Relaxed structures: MgSe/ZnS0.375Te0.625 on InP(001)

Each layer is strained to the substrate's lattice, and an alloy is one quasirandom cell.

A superlattice of the two layers (Mg24S11Se24Te13Zn24), relaxed in r2SCAN:
96
Lattice="8.3226 0 0 0 8.3226 0 0 0 35.2072" pbc="T T T"
Mg 4.118 0.007 0.584
Mg 4.118 4.154 0.584
Mg 0.036 0.17 0.742
Mg 0.036 3.991 0.742
Se 6.2 0.026 2.128
Se 6.2 4.136 2.128
Se 2.121 0.026 2.21
Se 2.121 4.135 2.21
Mg 6.235 6.242 3.627
Mg 2.112 2.081 3.736
Mg 6.202 2.081 3.68
Mg 2.079 6.242 3.68
Se 4.173 2.081 5.245
Se 8.305 2.081 5.179
Se 4.171 6.242 5.18
Se 8.305 6.242 5.167
Mg 4.159 4.18 6.718
Mg 8.316 4.165 6.692
Mg 4.159 8.305 6.718
Mg 8.316 8.32 6.692
Se 2.069 4.166 8.22
Se 6.244 4.166 8.216
Se 2.069 8.319 8.22
Se 6.244 8.319 8.216
Mg 2.077 2.081 9.737
Mg 6.239 2.081 9.719
Mg 2.075 6.242 9.743
Mg 6.24 6.242 9.725
Se 4.17 2.081 11.245
Se 8.308 2.081 11.243
Se 4.17 6.242 11.246
Se 8.308 6.242 11.244
Mg 4.188 0 12.762
Mg 4.188 4.162 12.762
Mg 8.293 4.164 12.754
Mg 8.293 8.321 12.754
Se 2.075 4.167 14.219
Se 2.075 8.317 14.219
Se 6.247 4.167 14.324
Se 6.247 8.318 14.324
Mg 2.062 2.081 15.7
Mg 2.08 6.242 15.722
Mg 6.261 2.081 15.846
Mg 6.252 6.242 15.866
Se 4.091 2.081 17.243
Se 0.077 2.081 17.315
Se 0.08 6.242 17.322
Se 4.096 6.242 17.297
Zn 3.997 0.029 18.638
Zn 3.997 4.133 18.638
Zn 0.196 -0.001 18.703
Zn 0.196 4.162 18.703
Te 6.227 0.02 20.042
Te 6.227 4.141 20.042
S 2.122 0.023 20.085
S 2.122 4.138 20.085
Zn 2.208 6.242 21.319
Zn 2.11 2.08 21.401
Zn 6.228 2.081 21.625
Zn 6.088 6.242 21.551
S 0.051 2.08 22.756
S 4.112 2.08 22.766
Te 0.047 6.242 22.849
S 4.096 6.242 22.784
Zn 4.136 0.012 24.025
Zn 4.136 4.149 24.025
Zn 0.023 0.209 24.191
Zn 0.023 3.952 24.191
Te 2.134 0.064 25.702
Te 6.192 0.056 25.699
Te 2.134 4.098 25.702
Te 6.192 4.102 25.699
Zn 2.064 6.243 27.165
Zn 6.24 6.24 27.23
Zn 2.268 2.081 27.362
Zn 6.044 2.079 27.404
Te 0.041 2.08 28.779
S 4.112 2.08 28.81
Te 0.041 6.242 28.804
Te 4.112 6.242 28.781
Zn 4.012 0.16 30.216
Zn 4.012 4 30.216
Zn 0.195 0.019 30.385
Zn 0.195 4.141 30.385
S 2.157 0.055 31.703
Te 6.204 0.051 31.685
S 2.157 4.105 31.703
Te 6.204 4.11 31.685
Zn 2.238 6.242 32.91
Zn 2.109 2.08 33.059
Zn 6.044 6.242 33.151
Zn 6.238 2.08 33.309
S 0.073 2.081 34.414
S 4.097 2.08 34.44
Te 0.054 6.242 34.388
S 4.075 6.242 34.426
